Relaxed structures from a DFT study of C2H4 adsorbed on fluorinated monoclinic HfO2(001), with 7.6 bridging F per nm²

They can include metastable forms and reference structures, such as a clean host or a free molecule. Learned potentials proposed many of the starting structures, and made any amorphous part.

A slab (C2F16H4Hf32O56), relaxed in r2SCAN+rVV10 with the first 28 atoms held:
110
Lattice="10.179 0 0 0 10.3684 0 0 0 31" pbc="T T F"
F 4.031 1.17 5
F 9.121 1.17 5
F 4.032 6.354 5
F 9.121 6.354 5
O 4.256 3.743 5.235
O 9.346 3.743 5.235
O 4.256 8.927 5.235
O 9.346 8.927 5.235
F 1.398 0.967 5.609
F 6.487 0.967 5.609
F 1.398 6.151 5.609
F 6.488 6.151 5.609
Hf 3.034 4.912 6.149
Hf 8.123 4.912 6.149
Hf 3.034 10.096 6.149
Hf 8.123 10.096 6.149
Hf 0.001 2.387 6.374
Hf 5.09 2.387 6.374
Hf 0.001 7.572 6.374
Hf 5.09 7.572 6.374
O 1.676 3.53 6.748
O 6.765 3.53 6.748
O 1.676 8.714 6.748
O 6.765 8.714 6.748
O 3.606 1.24 7.465
O 8.695 1.24 7.466
O 3.606 6.424 7.466
O 8.695 6.424 7.465
O 4.037 3.888 7.769
O 9.127 3.889 7.769
O 4.035 9.073 7.774
O 9.128 9.073 7.77
O 0.854 1.596 8.264
O 5.941 1.597 8.264
O 0.852 6.783 8.263
O 5.943 6.781 8.262
Hf 2.461 2.775 8.665
Hf 7.549 2.773 8.663
Hf 2.456 7.961 8.669
Hf 7.55 7.957 8.664
Hf 4.707 0.227 9.115
Hf 9.805 0.223 9.116
Hf 4.706 5.411 9.112
Hf 9.795 5.411 9.111
O 1.269 4.218 9.448
O 6.361 9.404 9.445
O 6.355 4.214 9.451
O 1.275 9.402 9.463
O 3.139 1.325 10.06
O 8.232 1.325 10.055
O 3.139 6.511 10.055
O 8.228 6.509 10.054
O 3.615 3.844 10.343
O 8.701 3.848 10.341
O 8.711 9.029 10.345
O 3.619 9.035 10.36
O 0.399 6.141 10.948
O 0.398 0.949 10.958
O 5.485 0.948 10.955
O 5.481 6.135 10.951
Hf 2.053 4.947 11.283
Hf 7.135 4.942 11.285
Hf 2.063 10.137 11.312
Hf 7.14 10.123 11.283
Hf 4.29 2.394 11.739
Hf 9.374 2.397 11.726
Hf 4.295 7.588 11.739
Hf 9.393 7.586 11.734
O 0.81 3.57 12.115
O 5.908 3.563 12.131
O 0.837 8.745 12.135
O 5.93 8.725 12.108
O 7.786 1.279 12.638
O 2.71 6.478 12.64
O 7.811 6.463 12.635
O 2.714 1.299 12.655
O 3.151 3.943 12.918
O 8.245 3.929 12.926
O 8.258 9.114 12.924
O 3.175 9.143 12.967
O 10.132 1.667 13.641
O 5.077 6.819 13.65
O 5.051 1.666 13.667
O 10.16 6.841 13.663
Hf 1.644 2.777 13.996
Hf 6.753 2.768 14.013
Hf 6.764 7.943 14.002
Hf 1.676 7.962 14.023
Hf 8.806 0.262 14.254
Hf 3.716 5.445 14.252
Hf 8.808 5.447 14.256
Hf 3.715 0.294 14.354
F 5.369 9.345 14.712
F 0.28 4.223 14.774
F 5.369 4.219 14.771
F 0.277 9.405 14.767
O 2.354 1.396 15.175
O 7.591 1.429 15.184
O 2.493 6.601 15.184
O 7.587 6.608 15.184
F 2.748 3.965 15.388
F 7.815 3.989 15.395
F 2.717 9.155 15.432
F 7.807 9.178 15.392
H 5.759 2.274 16.764
C 4.804 1.771 16.883
H 3.91 2.38 16.881
C 4.765 0.451 17.067
H 5.674 10.231 17.073
H 3.83 10.304 17.268

A slab (C2F16H4Hf32O56), relaxed in r2SCAN+rVV10 with the first 28 atoms held:
110
Lattice="10.179 0 0 0 10.3684 0 0 0 31" pbc="T T F"
F 4.031 1.17 5
F 9.121 1.17 5
F 4.032 6.354 5
F 9.121 6.354 5
O 4.256 3.743 5.235
O 9.346 3.743 5.235
O 4.256 8.927 5.235
O 9.346 8.927 5.235
F 1.398 0.967 5.609
F 6.487 0.967 5.609
F 1.398 6.151 5.609
F 6.488 6.151 5.609
Hf 3.034 4.912 6.149
Hf 8.123 4.912 6.149
Hf 3.034 10.096 6.149
Hf 8.123 10.096 6.149
Hf 0.001 2.387 6.374
Hf 5.09 2.387 6.374
Hf 0.001 7.572 6.374
Hf 5.09 7.572 6.374
O 1.676 3.53 6.748
O 6.765 3.53 6.748
O 1.676 8.714 6.748
O 6.765 8.714 6.748
O 3.606 1.24 7.465
O 8.695 1.24 7.466
O 3.606 6.424 7.466
O 8.695 6.424 7.465
O 4.035 3.889 7.775
O 9.129 3.889 7.771
O 4.037 9.073 7.769
O 9.127 9.073 7.769
O 0.852 1.599 8.262
O 5.943 1.597 8.262
O 0.854 6.781 8.264
O 5.941 6.782 8.264
Hf 2.456 2.777 8.669
Hf 7.551 2.773 8.664
Hf 2.461 7.959 8.666
Hf 7.549 7.957 8.663
Hf 4.706 0.227 9.112
Hf 9.795 0.227 9.112
Hf 4.707 5.411 9.115
Hf 9.805 5.407 9.116
O 6.361 4.22 9.446
O 1.269 9.402 9.448
O 1.275 4.217 9.463
O 6.356 9.399 9.451
O 3.139 1.328 10.055
O 8.229 1.325 10.054
O 3.139 6.509 10.06
O 8.233 6.509 10.055
O 8.711 3.845 10.345
O 3.615 9.029 10.343
O 8.701 9.033 10.341
O 3.619 3.851 10.36
O 0.4 0.957 10.948
O 5.481 0.951 10.951
O 0.399 6.134 10.958
O 5.486 6.133 10.955
Hf 7.141 4.939 11.284
Hf 2.064 4.954 11.312
Hf 2.053 10.132 11.283
Hf 7.136 10.127 11.285
Hf 4.295 2.404 11.739
Hf 9.394 2.403 11.735
Hf 4.29 7.579 11.739
Hf 9.375 7.581 11.727
O 5.931 3.541 12.108
O 0.837 3.562 12.136
O 5.908 8.748 12.131
O 0.81 8.755 12.116
O 2.71 1.294 12.64
O 7.812 1.279 12.635
O 7.787 6.464 12.638
O 2.714 6.484 12.656
O 8.258 3.931 12.924
O 3.152 9.127 12.918
O 8.245 9.113 12.926
O 3.176 3.959 12.967
O 5.078 1.635 13.649
O 10.132 6.852 13.641
O 10.161 1.658 13.664
O 5.052 6.85 13.665
Hf 1.676 2.779 14.024
Hf 6.765 2.758 14.001
Hf 1.644 7.961 13.997
Hf 6.753 7.953 14.014
Hf 3.716 0.262 14.252
Hf 8.809 0.263 14.256
Hf 8.806 5.447 14.254
Hf 3.716 5.479 14.354
F 5.368 4.159 14.711
F 0.276 4.221 14.769
F 0.28 9.407 14.774
F 5.369 9.405 14.77
O 2.494 1.419 15.184
O 7.589 1.425 15.184
O 2.357 6.582 15.176
O 7.591 6.614 15.185
F 2.718 3.973 15.433
F 7.806 3.995 15.392
F 2.747 9.151 15.388
F 7.814 9.174 15.395
H 5.745 7.505 16.76
C 4.808 6.972 16.883
H 3.897 7.556 16.897
H 5.732 5.085 17.038
C 4.808 5.649 17.05
H 3.89 5.105 17.255

A slab (C2F16H4Hf32O56), relaxed in r2SCAN+rVV10 with the first 28 atoms held:
110
Lattice="10.179 0 0 0 10.3684 0 0 0 31" pbc="T T F"
F 4.031 1.17 5
F 9.121 1.17 5
F 4.032 6.354 5
F 9.121 6.354 5
O 4.256 3.743 5.235
O 9.346 3.743 5.235
O 4.256 8.927 5.235
O 9.346 8.927 5.235
F 1.398 0.967 5.609
F 6.487 0.967 5.609
F 1.398 6.151 5.609
F 6.488 6.151 5.609
Hf 3.034 4.912 6.149
Hf 8.123 4.912 6.149
Hf 3.034 10.096 6.149
Hf 8.123 10.096 6.149
Hf 0.001 2.387 6.374
Hf 5.09 2.387 6.374
Hf 0.001 7.572 6.374
Hf 5.09 7.572 6.374
O 1.676 3.53 6.748
O 6.765 3.53 6.748
O 1.676 8.714 6.748
O 6.765 8.714 6.748
O 3.606 1.24 7.465
O 8.695 1.24 7.466
O 3.606 6.424 7.466
O 8.695 6.424 7.465
O 4.037 3.888 7.77
O 9.126 3.889 7.769
O 4.035 9.074 7.775
O 9.128 9.073 7.77
O 0.854 1.597 8.263
O 5.941 1.596 8.264
O 0.852 6.784 8.262
O 5.943 6.78 8.262
Hf 2.461 2.774 8.666
Hf 7.549 2.773 8.663
Hf 2.456 7.961 8.67
Hf 7.55 7.958 8.664
Hf 4.706 0.227 9.116
Hf 9.805 0.223 9.116
Hf 4.706 5.411 9.112
Hf 9.795 5.411 9.111
O 1.27 4.219 9.446
O 6.359 9.402 9.448
O 6.353 4.213 9.453
O 1.276 9.402 9.462
O 3.139 1.323 10.06
O 8.232 1.324 10.054
O 3.139 6.511 10.055
O 8.227 6.509 10.054
O 3.616 3.841 10.345
O 8.7 3.849 10.339
O 8.709 9.029 10.343
O 3.619 9.034 10.361
O 0.399 6.141 10.946
O 0.398 0.949 10.956
O 5.484 0.95 10.958
O 5.481 6.136 10.952
Hf 2.053 4.948 11.281
Hf 7.134 4.942 11.286
Hf 2.064 10.138 11.313
Hf 7.139 10.124 11.284
Hf 4.288 2.392 11.745
Hf 9.375 2.397 11.723
Hf 4.295 7.589 11.742
Hf 9.39 7.585 11.732
O 0.81 3.571 12.11
O 5.905 3.563 12.137
O 0.836 8.743 12.131
O 5.926 8.731 12.118
O 7.785 1.279 12.636
O 2.712 6.477 12.639
O 7.808 6.463 12.635
O 2.715 1.298 12.655
O 3.151 3.944 12.917
O 8.245 3.93 12.924
O 8.257 9.114 12.921
O 3.175 9.141 12.969
O 10.133 1.669 13.63
O 5.049 1.662 13.69
O 5.077 6.82 13.655
O 10.158 6.839 13.658
Hf 1.642 2.781 13.994
Hf 6.755 2.773 14.013
Hf 1.674 7.952 14.015
Hf 6.761 7.951 14.008
Hf 8.814 0.263 14.246
Hf 3.718 5.441 14.255
Hf 8.805 5.451 14.255
Hf 3.703 0.286 14.368
F 5.367 9.346 14.741
F 0.282 4.228 14.771
F 5.37 4.213 14.782
F 0.275 9.401 14.759
O 2.331 1.392 15.168
O 7.615 1.445 15.181
O 2.487 6.59 15.181
O 7.591 6.618 15.185
F 2.76 3.954 15.389
F 7.813 3.999 15.392
F 2.698 9.139 15.428
F 7.808 9.191 15.39
H 5.949 1.189 16.631
H 4.412 2.243 16.683
C 4.884 1.274 16.821
C 4.179 0.232 17.266
H 4.644 9.636 17.434
H 3.121 0.314 17.481

A slab (C2F16H4Hf32O56), relaxed in r2SCAN+rVV10 with the first 28 atoms held:
110
Lattice="10.179 0 0 0 10.3684 0 0 0 31" pbc="T T F"
F 4.031 1.17 5
F 9.121 1.17 5
F 4.032 6.354 5
F 9.121 6.354 5
O 4.256 3.743 5.235
O 9.346 3.743 5.235
O 4.256 8.927 5.235
O 9.346 8.927 5.235
F 1.398 0.967 5.609
F 6.487 0.967 5.609
F 1.398 6.151 5.609
F 6.488 6.151 5.609
Hf 3.034 4.912 6.149
Hf 8.123 4.912 6.149
Hf 3.034 10.096 6.149
Hf 8.123 10.096 6.149
Hf 0.001 2.387 6.374
Hf 5.09 2.387 6.374
Hf 0.001 7.572 6.374
Hf 5.09 7.572 6.374
O 1.676 3.53 6.748
O 6.765 3.53 6.748
O 1.676 8.714 6.748
O 6.765 8.714 6.748
O 3.606 1.24 7.465
O 8.695 1.24 7.466
O 3.606 6.424 7.466
O 8.695 6.424 7.465
O 4.035 3.889 7.775
O 9.129 3.889 7.771
O 4.037 9.073 7.769
O 9.127 9.073 7.769
O 0.852 1.599 8.262
O 5.943 1.597 8.262
O 0.854 6.781 8.264
O 5.941 6.782 8.264
Hf 2.456 2.777 8.669
Hf 7.55 2.773 8.664
Hf 2.461 7.959 8.666
Hf 7.549 7.957 8.663
Hf 4.706 0.227 9.112
Hf 9.795 0.227 9.112
Hf 4.707 5.411 9.115
Hf 9.805 5.408 9.116
O 6.361 4.22 9.446
O 1.268 9.402 9.448
O 1.275 4.217 9.463
O 6.355 9.399 9.451
O 3.139 1.327 10.055
O 8.229 1.325 10.054
O 3.139 6.509 10.06
O 8.233 6.509 10.055
O 8.711 3.845 10.345
O 3.615 9.029 10.343
O 8.701 9.033 10.341
O 3.618 3.851 10.36
O 0.399 0.957 10.948
O 5.481 0.952 10.951
O 0.398 6.134 10.958
O 5.486 6.133 10.955
Hf 7.14 4.94 11.284
Hf 2.064 4.954 11.312
Hf 2.053 10.132 11.283
Hf 7.135 10.127 11.285
Hf 4.295 2.405 11.74
Hf 9.393 2.403 11.735
Hf 4.29 7.578 11.739
Hf 9.374 7.581 11.727
O 5.93 3.541 12.109
O 0.836 3.562 12.136
O 5.907 8.748 12.131
O 0.81 8.755 12.115
O 2.71 1.294 12.64
O 7.811 1.279 12.635
O 7.786 6.463 12.638
O 2.714 6.484 12.656
O 8.258 3.931 12.924
O 3.151 9.127 12.918
O 8.245 9.113 12.926
O 3.175 3.959 12.967
O 5.077 1.635 13.65
O 10.132 6.852 13.641
O 10.161 1.657 13.663
O 5.052 6.85 13.665
Hf 1.675 2.779 14.023
Hf 6.765 2.759 14.002
Hf 1.644 7.962 13.997
Hf 6.752 7.953 14.014
Hf 3.715 0.262 14.252
Hf 8.808 0.263 14.256
Hf 8.806 5.447 14.254
Hf 3.716 5.479 14.354
F 5.368 4.161 14.713
F 0.276 4.221 14.768
F 0.28 9.407 14.774
F 5.369 9.405 14.77
O 2.493 1.418 15.184
O 7.588 1.425 15.184
O 2.357 6.582 15.176
O 7.592 6.614 15.184
F 2.717 3.972 15.432
F 7.806 3.995 15.392
F 2.746 9.151 15.388
F 7.813 9.175 15.395
H 5.766 7.479 16.762
C 4.812 6.972 16.876
H 3.916 7.579 16.871
H 5.684 5.064 17.068
C 4.774 5.652 17.058
H 3.84 5.136 17.255
